Relaxed surfaces of HgSb2 (I4122)

Miller indices refer to the conventional cell with roughly a = 8.5 Å, c = 5.0 Å. A slab's termination, or an adsorbate's site, needn't be the most stable one. Unless it was free, the lattice is the bulk crystal's, which may come from another functional.

A (110) slab (6 Hg and 12 Sb atoms), relaxed in r2SCAN+rVV10 with the first 9 atoms held:
18
Lattice="5.1562 0 0 2.5781 6.0593 0 0 0 30.6895" pbc="T T F"
Hg 2.578 0 11.431
Sb 4.512 1.261 13.199
Sb 3.223 4.798 13.199
Hg 1.289 3.03 14.461
Sb 3.223 1.261 15.722
Sb 4.512 4.798 15.722
Hg 0 0 17.49
Sb 1.934 1.261 19.259
Sb 5.801 4.798 19.259
Sb 1.851 1.215 7.21
Sb 5.883 4.845 7.21
Hg 3.867 3.03 7.88
Sb 0.635 1.279 9.757
Sb 7.099 4.78 9.757
Hg 3.867 3.03 20.057
Sb 5.629 1.359 21.75
Sb 2.105 4.7 21.75
Hg 2.578 0 22.901
